Relaxed structures: Fm-3m Al(111) on Pm-3m HoTl(110)

20 cells of Al(111) on 7 of HoTl(110), with [01-1] along [2-21]; the film is strained by +1.3% and −0.7% in the plane and +0.0% along its normal. The learned potential PET-MAD placed the film on the substrate, for up to three pairs of terminations. DFT then relaxed up to 6 Å on each side of the interface, with the rest of the substrate held and the rest of the film rigid, and the same atoms of each slab alone.

The interface (Al120Ho35Tl35), relaxed in r2SCAN+rVV10:
190
Lattice="3.7311 10.553 0 -11.1932 5.2765 0 0 0 38.4" pbc="T T F"
Tl -5.604 2.643 6.676
Tl -1.873 2.643 6.676
Tl -9.335 7.92 6.676
Tl -5.604 7.92 6.676
Tl -1.873 7.92 6.676
Tl 1.858 7.92 6.676
Tl -5.604 13.196 6.676
Ho -0.007 0.007 6.781
Ho -7.469 5.284 6.781
Ho -3.738 5.284 6.781
Ho -0.007 5.284 6.781
Ho -7.469 10.56 6.781
Ho -3.738 10.56 6.781
Ho -0.007 10.56 6.781
Ho -3.733 2.643 9.478
Ho -0.002 2.643 9.478
Tl -9.331 5.284 9.471
Tl -5.6 5.284 9.471
Tl -1.869 5.284 9.471
Tl 1.862 5.284 9.471
Ho -7.464 7.919 9.478
Ho -3.733 7.919 9.478
Ho -0.002 7.919 9.478
Tl -5.6 10.561 9.471
Tl -1.869 10.561 9.471
Tl 1.862 10.561 9.471
Ho -7.464 13.196 9.478
Ho -3.733 13.196 9.478
Ho 0 0 12.145
Tl -5.597 2.638 12.145
Tl -1.865 2.638 12.145
Ho -7.462 5.277 12.145
Ho -3.731 5.277 12.145
Ho 0 5.277 12.145
Tl -9.328 7.915 12.145
Tl -5.597 7.915 12.145
Tl -1.865 7.915 12.145
Tl 1.866 7.915 12.145
Ho -7.462 10.553 12.145
Ho -3.731 10.553 12.145
Ho 0 10.553 12.145
Tl -5.597 13.191 12.145
Tl -1.867 10.563 14.742
Ho 0.019 2.622 14.795
Ho -3.765 2.667 14.797
Tl -9.322 5.271 14.781
Tl -5.594 5.315 14.809
Tl -1.869 5.256 14.822
Tl 1.866 5.306 14.792
Ho -3.704 7.896 14.785
Ho -0.002 7.917 14.817
Ho -7.496 7.961 14.793
Tl 1.855 10.54 14.771
Tl -5.594 10.579 14.774
Ho -3.734 13.204 14.824
Ho -7.454 13.202 14.871
Tl -1.874 2.621 17.288
Tl -5.605 7.987 17.272
Tl -5.66 2.731 17.405
Tl -1.82 7.834 17.387
Tl 1.828 7.949 17.445
Ho -7.495 5.399 17.546
Tl -9.341 7.924 17.46
Ho -3.633 10.544 17.533
Tl -5.551 13.204 17.472
Ho 0.043 5.209 17.56
Ho 3.71 10.539 17.581
Ho -7.45 10.633 17.621
Ho -0.086 10.573 17.553
Ho -3.752 5.285 17.732
Al -4.466 2.673 20.033
Al -1.736 3.418 19.997
Al 1.896 6.386 20.016
Al -5.61 7.268 19.998
Al -5.553 14.836 20
Al 1.029 3.798 20.127
Al -8.368 6.858 20.13
Al -2.905 7.995 20.072
Al 0.037 8.568 20.076
Al 2.861 9.053 20.124
Al -1.835 10.624 20.059
Al -3.709 12.644 20.069
Al -6.388 4.671 20.214
Al -0.965 5.997 20.212
Al -4.753 10.004 20.202
Al 1.119 11.223 20.174
Al -6.505 12.16 20.155
Al 0.074 1.184 20.306
Al -7.411 9.474 20.34
Al -3.68 5.328 20.547
Al -3.029 2.233 22.427
Al -7.734 3.738 22.445
Al -1.207 7.516 22.437
Al 1.602 8.005 22.389
Al -3.043 9.593 22.443
Al -2.107 12.207 22.382
Al -6.78 13.804 22.431
Al -0.253 2.749 22.482
Al -2.041 4.838 22.538
Al 0.716 5.387 22.455
Al -9.55 5.853 22.463
Al -6.766 6.399 22.456
Al -4.007 6.993 22.543
Al -8.675 8.496 22.495
Al -5.85 9.028 22.51
Al -0.249 10.126 22.457
Al 2.541 10.633 22.493
Al -7.728 11.172 22.508
Al -4.931 11.676 22.453
Al -4.948 4.253 22.565
Al -1.501 1.675 24.798
Al -6.165 3.258 24.798
Al -3.367 3.786 24.798
Al -0.568 4.314 24.798
Al -8.031 5.369 24.798
Al -5.232 5.896 24.798
Al -2.434 6.424 24.798
Al 0.364 6.952 24.798
Al -9.896 7.479 24.798
Al -7.098 8.007 24.798
Al -4.3 8.535 24.798
Al -1.501 9.062 24.798
Al 1.297 9.59 24.798
Al -8.963 10.118 24.798
Al -6.165 10.645 24.798
Al -3.367 11.173 24.798
Al -0.568 11.701 24.798
Al -8.031 12.756 24.798
Al -5.232 13.284 24.798
Al -7.098 15.394 24.798
Al 0.053 1.148 27.094
Al -4.611 2.731 27.094
Al -1.812 3.258 27.094
Al 0.986 3.786 27.094
Al -6.476 4.841 27.094
Al -3.678 5.369 27.094
Al -0.879 5.897 27.094
Al 1.919 6.424 27.094
Al -8.341 6.952 27.094
Al -5.543 7.479 27.094
Al -2.745 8.007 27.094
Al 0.053 8.535 27.094
Al 2.852 9.062 27.094
Al -7.409 9.59 27.094
Al -4.61 10.118 27.094
Al -1.812 10.645 27.094
Al 0.986 11.173 27.094
Al -6.476 12.228 27.094
Al -3.678 12.756 27.094
Al -5.543 14.867 27.094
Al -3.06 2.209 29.386
Al -0.262 2.737 29.386
Al -7.724 3.792 29.386
Al -4.926 4.32 29.386
Al -2.128 4.848 29.386
Al 0.671 5.375 29.386
Al -9.59 5.903 29.386
Al -6.792 6.431 29.386
Al -3.993 6.958 29.386
Al -1.195 7.486 29.386
Al 1.603 8.014 29.386
Al -8.657 8.541 29.386
Al -5.859 9.069 29.386
Al -3.06 9.597 29.386
Al -0.262 10.124 29.386
Al 2.536 10.652 29.386
Al -7.724 11.18 29.386
Al -4.926 11.707 29.386
Al -2.128 12.235 29.386
Al -6.792 13.818 29.386
Al -1.513 1.683 31.701
Al -6.177 3.266 31.701
Al -3.379 3.794 31.701
Al -0.581 4.321 31.701
Al -8.043 5.377 31.701
Al -5.245 5.904 31.701
Al -2.446 6.432 31.701
Al 0.352 6.96 31.701
Al -9.908 7.487 31.701
Al -7.11 8.015 31.701
Al -4.312 8.543 31.701
Al -1.513 9.07 31.701
Al 1.285 9.598 31.701
Al -8.976 10.125 31.701
Al -6.177 10.653 31.701
Al -3.379 11.181 31.701
Al -0.581 11.708 31.701
Al -8.043 12.764 31.701
Al -5.244 13.291 31.701
Al -7.11 15.402 31.701

The strained slab of Fm-3m Al(111) alone (Al120), relaxed in r2SCAN+rVV10:
120
Lattice="3.7311 10.553 0 -11.1932 5.2765 0 0 0 25.6" pbc="T T F"
Al 0.061 1.123 7.045
Al -4.603 2.706 7.045
Al -1.805 3.233 7.045
Al 0.993 3.761 7.045
Al -6.469 4.816 7.045
Al -3.67 5.344 7.045
Al -0.872 5.872 7.045
Al 1.926 6.399 7.045
Al -8.334 6.927 7.045
Al -5.536 7.455 7.045
Al -2.738 7.982 7.045
Al 0.061 8.51 7.045
Al 2.859 9.037 7.045
Al -7.402 9.565 7.045
Al -4.603 10.093 7.045
Al -1.805 10.62 7.045
Al 0.993 11.148 7.045
Al -6.469 12.203 7.045
Al -3.67 12.731 7.045
Al -5.536 14.842 7.045
Al -3.05 2.182 9.361
Al -0.251 2.71 9.361
Al -7.713 3.765 9.361
Al -4.915 4.293 9.361
Al -2.117 4.821 9.361
Al 0.682 5.348 9.361
Al -9.579 5.876 9.361
Al -6.781 6.404 9.361
Al -3.982 6.931 9.361
Al -1.184 7.459 9.361
Al 1.614 7.987 9.361
Al -8.646 8.514 9.361
Al -5.848 9.042 9.361
Al -3.05 9.57 9.361
Al -0.251 10.097 9.361
Al 2.547 10.625 9.361
Al -7.713 11.152 9.361
Al -4.915 11.68 9.361
Al -2.117 12.208 9.361
Al -6.781 13.791 9.361
Al -1.504 1.668 11.653
Al -6.167 3.251 11.653
Al -3.369 3.778 11.653
Al -0.571 4.306 11.653
Al -8.033 5.361 11.653
Al -5.235 5.889 11.653
Al -2.436 6.417 11.653
Al 0.362 6.944 11.653
Al -9.899 7.472 11.653
Al -7.1 7.999 11.653
Al -4.302 8.527 11.653
Al -1.504 9.055 11.653
Al 1.295 9.582 11.653
Al -8.966 10.11 11.653
Al -6.167 10.638 11.653
Al -3.369 11.165 11.653
Al -0.571 11.693 11.653
Al -8.033 12.748 11.653
Al -5.235 13.276 11.653
Al -7.1 15.386 11.653
Al 0.051 1.14 13.948
Al -4.613 2.723 13.948
Al -1.815 3.251 13.948
Al 0.984 3.778 13.948
Al -6.478 4.833 13.948
Al -3.68 5.361 13.948
Al -0.882 5.889 13.948
Al 1.917 6.417 13.948
Al -8.344 6.944 13.948
Al -5.546 7.472 13.948
Al -2.747 7.999 13.948
Al 0.051 8.527 13.948
Al 2.849 9.055 13.948
Al -7.411 9.582 13.948
Al -4.613 10.11 13.948
Al -1.814 10.638 13.948
Al 0.984 11.165 13.948
Al -6.478 12.221 13.948
Al -3.68 12.748 13.948
Al -5.546 14.859 13.948
Al -3.063 2.202 16.24
Al -0.264 2.729 16.24
Al -7.727 3.785 16.24
Al -4.928 4.312 16.24
Al -2.13 4.84 16.24
Al 0.668 5.368 16.24
Al -9.592 5.895 16.24
Al -6.794 6.423 16.24
Al -3.995 6.951 16.24
Al -1.197 7.478 16.24
Al 1.601 8.006 16.24
Al -8.659 8.534 16.24
Al -5.861 9.061 16.24
Al -3.063 9.589 16.24
Al -0.264 10.117 16.24
Al 2.534 10.644 16.24
Al -7.727 11.172 16.24
Al -4.928 11.699 16.24
Al -2.13 12.227 16.24
Al -6.794 13.81 16.24
Al -1.516 1.675 18.555
Al -6.18 3.258 18.555
Al -3.381 3.786 18.555
Al -0.583 4.314 18.555
Al -8.045 5.369 18.555
Al -5.247 5.896 18.555
Al -2.448 6.424 18.555
Al 0.35 6.952 18.555
Al -9.911 7.479 18.555
Al -7.112 8.007 18.555
Al -4.314 8.535 18.555
Al -1.516 9.062 18.555
Al 1.283 9.59 18.555
Al -8.978 10.118 18.555
Al -6.18 10.645 18.555
Al -3.381 11.173 18.555
Al -0.583 11.701 18.555
Al -8.045 12.756 18.555
Al -5.247 13.284 18.555
Al -7.112 15.394 18.555
